Relaxed structures from a DFT study of TiF2 adsorbed on Si-terminated C49-TiSi2(021) (axes a < c < b)

They can include metastable forms and reference structures, such as a clean host or a free molecule. Learned potentials proposed many of the starting structures, and made any amorphous part.

A slab (F2Si60Ti31), relaxed in rev-vdW-DF2 with the first 50 atoms held:
93
Lattice="11.7086 0 0 -1.6479 11.592 0 0 0 25" pbc="T T F"
Si 1.822 2.099 6
Si 10.859 4.418 6
Si 8.188 6.736 6
Si 5.517 9.055 6
Si 2.845 11.373 6
Si 8.806 2.053 6.371
Si 6.135 4.371 6.371
Si 3.464 6.689 6.371
Si 0.793 9.008 6.371
Si 9.83 11.326 6.371
Ti 7.108 0.096 7.026
Ti 4.437 2.414 7.026
Ti 1.766 4.732 7.026
Ti -0.906 7.051 7.026
Ti 8.132 9.369 7.026
Ti 11.299 2.226 7.299
Ti 8.627 4.544 7.299
Ti 5.956 6.863 7.299
Ti 3.285 9.181 7.299
Ti 0.614 11.499 7.299
Si 9.6 0.269 7.954
Si 6.929 2.587 7.954
Si 4.258 4.906 7.954
Si 1.586 7.224 7.954
Si -1.085 9.543 7.954
Si 4.876 0.222 8.325
Si 2.205 2.541 8.325
Si -0.466 4.859 8.325
Si 8.571 7.177 8.325
Si 5.9 9.496 8.325
Si 0.732 0.844 9.162
Si 9.77 3.162 9.162
Si 7.098 5.481 9.162
Si 4.427 7.799 9.162
Si 1.756 10.117 9.162
Si 7.717 0.797 9.533
Si 5.045 3.115 9.533
Si 2.374 5.434 9.533
Si -0.297 7.752 9.533
Si 8.74 10.07 9.533
Ti 3.347 1.158 10.188
Ti 0.676 3.477 10.188
Ti 9.713 5.795 10.188
Ti 7.042 8.114 10.188
Ti 4.371 10.432 10.188
Ti 10.209 0.97 10.46
Ti 7.538 3.289 10.46
Ti 4.866 5.607 10.46
Ti 2.195 7.926 10.46
Ti -0.476 10.244 10.46
Si 5.84 1.344 11.143
Si 3.18 3.652 11.143
Si 0.502 5.973 11.131
Si 9.539 8.293 11.14
Si 6.866 10.612 11.131
Si 1.124 1.306 11.506
Si 10.175 3.622 11.484
Si 7.497 5.94 11.49
Si 4.826 8.265 11.484
Si 2.158 10.57 11.506
Si 8.67 1.94 12.311
Si 3.371 6.538 12.311
Si 0.696 8.881 12.324
Si 9.718 11.213 12.324
Si 6.12 4.354 12.542
Si 3.905 1.801 12.724
Si 1.263 4.156 12.767
Si 10.316 6.475 12.793
Si 7.63 8.806 12.793
Si 4.96 11.109 12.767
Ti 11.198 2.187 13.319
Ti 8.687 4.492 13.327
Ti 5.896 6.915 13.327
Ti 3.26 9.075 13.319
Ti 0.551 11.427 13.34
Ti 6.401 2.041 13.605
Ti 3.791 4.306 13.605
Ti 1.146 6.68 13.61
Ti 10.174 9.024 13.616
Ti 7.476 11.348 13.61
Si 1.869 2.364 14.323
Si -0.512 4.762 14.33
Si 5.81 9.437 14.33
Si 3.1 11.457 14.322
Si 8.548 7.152 14.425
Si 8.81 2.175 14.623
Si 3.584 6.71 14.623
Si 0.909 9.095 14.639
Si 9.9 11.454 14.639
Si 7.038 5.411 15.045
F 5.186 3.275 15.156
Ti 3.933 1.833 15.5
F 3.736 1.606 17.257

A slab (F2Si60Ti31), relaxed in rev-vdW-DF2 with the first 50 atoms held:
93
Lattice="11.7086 0 0 -1.6479 11.592 0 0 0 25" pbc="T T F"
Si 1.822 2.099 6
Si 10.859 4.418 6
Si 8.188 6.736 6
Si 5.517 9.055 6
Si 2.845 11.373 6
Si 8.806 2.053 6.371
Si 6.135 4.371 6.371
Si 3.464 6.689 6.371
Si 0.793 9.008 6.371
Si 9.83 11.326 6.371
Ti 7.108 0.096 7.026
Ti 4.437 2.414 7.026
Ti 1.766 4.732 7.026
Ti -0.906 7.051 7.026
Ti 8.132 9.369 7.026
Ti 11.299 2.226 7.299
Ti 8.627 4.544 7.299
Ti 5.956 6.863 7.299
Ti 3.285 9.181 7.299
Ti 0.614 11.499 7.299
Si 9.6 0.269 7.954
Si 6.929 2.587 7.954
Si 4.258 4.906 7.954
Si 1.586 7.224 7.954
Si -1.085 9.543 7.954
Si 4.876 0.222 8.325
Si 2.205 2.541 8.325
Si -0.466 4.859 8.325
Si 8.571 7.177 8.325
Si 5.9 9.496 8.325
Si 0.732 0.844 9.162
Si 9.77 3.162 9.162
Si 7.098 5.481 9.162
Si 4.427 7.799 9.162
Si 1.756 10.117 9.162
Si 7.717 0.797 9.533
Si 5.045 3.115 9.533
Si 2.374 5.434 9.533
Si -0.297 7.752 9.533
Si 8.74 10.07 9.533
Ti 3.347 1.158 10.188
Ti 0.676 3.477 10.188
Ti 9.713 5.795 10.188
Ti 7.042 8.114 10.188
Ti 4.371 10.432 10.188
Ti 10.209 0.97 10.46
Ti 7.538 3.289 10.46
Ti 4.866 5.607 10.46
Ti 2.195 7.926 10.46
Ti -0.476 10.244 10.46
Si 5.84 1.34 11.133
Si 3.167 3.655 11.139
Si 0.471 5.982 11.156
Si 9.545 8.289 11.166
Si 6.875 10.591 11.158
Si 1.149 1.329 11.511
Si 10.192 3.619 11.487
Si 7.497 5.931 11.518
Si 4.823 8.273 11.495
Si 2.159 10.602 11.505
Si 8.712 1.908 12.315
Si 3.352 6.577 12.314
Si 0.692 8.907 12.326
Si 9.731 11.228 12.326
Si 6.038 4.259 12.357
Si 3.923 1.834 12.808
Si 1.251 4.156 12.801
Si 10.271 6.476 12.799
Si 7.654 8.773 12.765
Si 4.945 11.123 12.789
Ti 11.242 2.2 13.313
Ti 8.62 4.402 13.317
Ti 5.86 6.829 13.332
Ti 3.23 9.136 13.306
Ti 0.559 11.46 13.344
Ti 6.465 2.048 13.597
Ti 3.785 4.38 13.598
Ti 1.116 6.697 13.618
Ti 7.487 11.297 13.619
Ti 10.197 9.065 13.664
Si 5.67 9.343 14.282
Si 4.797 0.122 14.355
Si 2.121 2.472 14.363
Si -0.555 4.782 14.355
Si 8.887 2.098 14.634
Si 3.524 6.795 14.631
Si 0.95 9.124 14.638
Si 9.924 11.525 14.64
Si 6.206 4.467 14.723
Si 7.851 6.162 14.937
F 9.675 8.482 15.509
Ti 7.747 8.592 15.507
F 7.233 8.895 17.181

A slab (F2Si60Ti31), relaxed in rev-vdW-DF2 with the first 50 atoms held:
93
Lattice="11.7086 0 0 -1.6479 11.592 0 0 0 25" pbc="T T F"
Si 1.822 2.099 6
Si 10.859 4.418 6
Si 8.188 6.736 6
Si 5.517 9.055 6
Si 2.845 11.373 6
Si 8.806 2.053 6.371
Si 6.135 4.371 6.371
Si 3.464 6.689 6.371
Si 0.793 9.008 6.371
Si 9.83 11.326 6.371
Ti 7.108 0.096 7.026
Ti 4.437 2.414 7.026
Ti 1.766 4.732 7.026
Ti -0.906 7.051 7.026
Ti 8.132 9.369 7.026
Ti 11.299 2.226 7.299
Ti 8.627 4.544 7.299
Ti 5.956 6.863 7.299
Ti 3.285 9.181 7.299
Ti 0.614 11.499 7.299
Si 9.6 0.269 7.954
Si 6.929 2.587 7.954
Si 4.258 4.906 7.954
Si 1.586 7.224 7.954
Si -1.085 9.543 7.954
Si 4.876 0.222 8.325
Si 2.205 2.541 8.325
Si -0.466 4.859 8.325
Si 8.571 7.177 8.325
Si 5.9 9.496 8.325
Si 0.732 0.844 9.162
Si 9.77 3.162 9.162
Si 7.098 5.481 9.162
Si 4.427 7.799 9.162
Si 1.756 10.117 9.162
Si 7.717 0.797 9.533
Si 5.045 3.115 9.533
Si 2.374 5.434 9.533
Si -0.297 7.752 9.533
Si 8.74 10.07 9.533
Ti 3.347 1.158 10.188
Ti 0.676 3.477 10.188
Ti 9.713 5.795 10.188
Ti 7.042 8.114 10.188
Ti 4.371 10.432 10.188
Ti 10.209 0.97 10.46
Ti 7.538 3.289 10.46
Ti 4.866 5.607 10.46
Ti 2.195 7.926 10.46
Ti -0.476 10.244 10.46
Si 5.84 1.34 11.133
Si 3.167 3.654 11.139
Si 0.47 5.982 11.157
Si 9.546 8.289 11.167
Si 6.875 10.591 11.158
Si 1.149 1.329 11.511
Si 10.192 3.619 11.487
Si 7.497 5.931 11.517
Si 4.822 8.273 11.494
Si 2.159 10.602 11.505
Si 8.712 1.908 12.314
Si 3.351 6.577 12.314
Si 0.692 8.907 12.326
Si 9.731 11.229 12.326
Si 6.037 4.258 12.355
Si 3.923 1.834 12.809
Si 1.252 4.156 12.798
Si 10.269 6.475 12.805
Si 7.653 8.773 12.766
Si 4.945 11.122 12.788
Ti 11.242 2.201 13.312
Ti 8.619 4.401 13.316
Ti 5.859 6.828 13.331
Ti 3.23 9.135 13.305
Ti 0.558 11.46 13.344
Ti 6.465 2.048 13.597
Ti 3.785 4.38 13.598
Ti 1.115 6.697 13.618
Ti 7.487 11.298 13.618
Ti 10.197 9.065 13.665
Si 5.67 9.343 14.281
Si 4.798 0.121 14.355
Si 2.12 2.474 14.362
Si -0.55 4.776 14.354
Si 8.888 2.099 14.633
Si 3.524 6.796 14.631
Si 0.951 9.124 14.638
Si 9.923 11.526 14.64
Si 6.21 4.472 14.718
Si 7.86 6.17 14.928
F 9.675 8.49 15.514
Ti 7.748 8.597 15.508
F 7.23 8.884 17.183

A slab (F2Si60Ti31), relaxed in rev-vdW-DF2 with the first 50 atoms held:
93
Lattice="11.7086 0 0 -1.6479 11.592 0 0 0 25" pbc="T T F"
Si 1.822 2.099 6
Si 10.859 4.418 6
Si 8.188 6.736 6
Si 5.517 9.055 6
Si 2.845 11.373 6
Si 8.806 2.053 6.371
Si 6.135 4.371 6.371
Si 3.464 6.689 6.371
Si 0.793 9.008 6.371
Si 9.83 11.326 6.371
Ti 7.108 0.096 7.026
Ti 4.437 2.414 7.026
Ti 1.766 4.732 7.026
Ti -0.906 7.051 7.026
Ti 8.132 9.369 7.026
Ti 11.299 2.226 7.299
Ti 8.627 4.544 7.299
Ti 5.956 6.863 7.299
Ti 3.285 9.181 7.299
Ti 0.614 11.499 7.299
Si 9.6 0.269 7.954
Si 6.929 2.587 7.954
Si 4.258 4.906 7.954
Si 1.586 7.224 7.954
Si -1.085 9.543 7.954
Si 4.876 0.222 8.325
Si 2.205 2.541 8.325
Si -0.466 4.859 8.325
Si 8.571 7.177 8.325
Si 5.9 9.496 8.325
Si 0.732 0.844 9.162
Si 9.77 3.162 9.162
Si 7.098 5.481 9.162
Si 4.427 7.799 9.162
Si 1.756 10.117 9.162
Si 7.717 0.797 9.533
Si 5.045 3.115 9.533
Si 2.374 5.434 9.533
Si -0.297 7.752 9.533
Si 8.74 10.07 9.533
Ti 3.347 1.158 10.188
Ti 0.676 3.477 10.188
Ti 9.713 5.795 10.188
Ti 7.042 8.114 10.188
Ti 4.371 10.432 10.188
Ti 10.209 0.97 10.46
Ti 7.538 3.289 10.46
Ti 4.866 5.607 10.46
Ti 2.195 7.926 10.46
Ti -0.476 10.244 10.46
Si 9.538 8.287 11.139
Si 6.871 10.607 11.133
Si 5.823 1.342 11.157
Si 3.168 3.662 11.167
Si 0.514 5.944 11.157
Si 1.122 1.302 11.517
Si 10.163 3.645 11.487
Si 7.52 5.962 11.511
Si 4.85 8.267 11.505
Si 2.169 10.575 11.494
Si 8.677 1.939 12.314
Si 6.053 4.26 12.326
Si 3.378 6.576 12.326
Si 0.697 8.88 12.314
Si 9.732 11.214 12.355
Si 3.913 1.857 12.766
Si 1.27 4.123 12.805
Si 10.305 6.462 12.798
Si 7.63 8.779 12.808
Si 4.973 11.098 12.788
Ti 11.158 2.197 13.315
Ti 8.611 4.484 13.313
Ti 5.925 6.802 13.344
Ti 3.247 9.12 13.305
Ti 0.594 11.399 13.331
Ti 6.437 2.047 13.617
Ti 1.131 6.683 13.619
Ti 10.17 9.001 13.598
Ti 7.484 11.326 13.597
Ti 3.845 4.416 13.665
Si 3.11 11.565 14.281
Si -0.536 4.764 14.354
Si 8.516 7.085 14.362
Si 5.812 9.404 14.355
Si 8.841 2.139 14.633
Si 6.32 4.491 14.64
Si 3.557 6.862 14.638
Si 0.89 9.082 14.631
Si 9.919 11.415 14.718
Si 1.308 1.696 14.926
Ti 3.725 1.925 15.507
F 3.351 3.819 15.515
F 4.075 1.447 17.183

A slab (F2Si60Ti31), relaxed in rev-vdW-DF2 with the first 50 atoms held:
93
Lattice="11.7086 0 0 -1.6479 11.592 0 0 0 25" pbc="T T F"
Si 1.822 2.099 6
Si 10.859 4.418 6
Si 8.188 6.736 6
Si 5.517 9.055 6
Si 2.845 11.373 6
Si 8.806 2.053 6.371
Si 6.135 4.371 6.371
Si 3.464 6.689 6.371
Si 0.793 9.008 6.371
Si 9.83 11.326 6.371
Ti 7.108 0.096 7.026
Ti 4.437 2.414 7.026
Ti 1.766 4.732 7.026
Ti -0.906 7.051 7.026
Ti 8.132 9.369 7.026
Ti 11.299 2.226 7.299
Ti 8.627 4.544 7.299
Ti 5.956 6.863 7.299
Ti 3.285 9.181 7.299
Ti 0.614 11.499 7.299
Si 9.6 0.269 7.954
Si 6.929 2.587 7.954
Si 4.258 4.906 7.954
Si 1.586 7.224 7.954
Si -1.085 9.543 7.954
Si 4.876 0.222 8.325
Si 2.205 2.541 8.325
Si -0.466 4.859 8.325
Si 8.571 7.177 8.325
Si 5.9 9.496 8.325
Si 0.732 0.844 9.162
Si 9.77 3.162 9.162
Si 7.098 5.481 9.162
Si 4.427 7.799 9.162
Si 1.756 10.117 9.162
Si 7.717 0.797 9.533
Si 5.045 3.115 9.533
Si 2.374 5.434 9.533
Si -0.297 7.752 9.533
Si 8.74 10.07 9.533
Ti 3.347 1.158 10.188
Ti 0.676 3.477 10.188
Ti 9.713 5.795 10.188
Ti 7.042 8.114 10.188
Ti 4.371 10.432 10.188
Ti 10.209 0.97 10.46
Ti 7.538 3.289 10.46
Ti 4.866 5.607 10.46
Ti 2.195 7.926 10.46
Ti -0.476 10.244 10.46
Si 5.839 1.344 11.128
Si 3.171 3.654 11.135
Si 0.509 5.97 11.128
Si 9.539 8.294 11.139
Si 6.869 10.611 11.138
Si 1.149 1.324 11.511
Si 10.184 3.627 11.506
Si 7.498 5.934 11.501
Si 4.82 8.258 11.501
Si 2.158 10.593 11.506
Si 8.713 1.929 12.319
Si 6.036 4.248 12.324
Si 3.356 6.574 12.324
Si 0.684 8.897 12.319
Si 9.737 11.219 12.306
Si 3.92 1.826 12.81
Si 1.257 4.138 12.809
Si 10.327 6.457 12.79
Si 7.621 8.782 12.846
Si 4.939 11.132 12.79
Ti 11.252 2.167 13.332
Ti 8.592 4.459 13.324
Ti 5.897 6.794 13.328
Ti 3.205 9.134 13.324
Ti 0.562 11.444 13.332
Ti 6.461 2.045 13.612
Ti 3.795 4.373 13.616
Ti 1.115 6.684 13.611
Ti 10.153 9.016 13.595
Ti 7.497 11.321 13.596
Si 8.48 6.905 14.297
Si 5.641 9.367 14.297
Si 4.785 0.123 14.358
Si 2.127 2.451 14.37
Si -0.551 4.755 14.358
Si 8.885 2.133 14.635
Si 6.233 4.469 14.64
Si 3.547 6.8 14.641
Si 0.861 9.097 14.635
Si 9.92 11.43 14.613
Ti 7.448 8.584 15.846
F 8.452 9.747 16.765
F 6.556 7.553 16.979
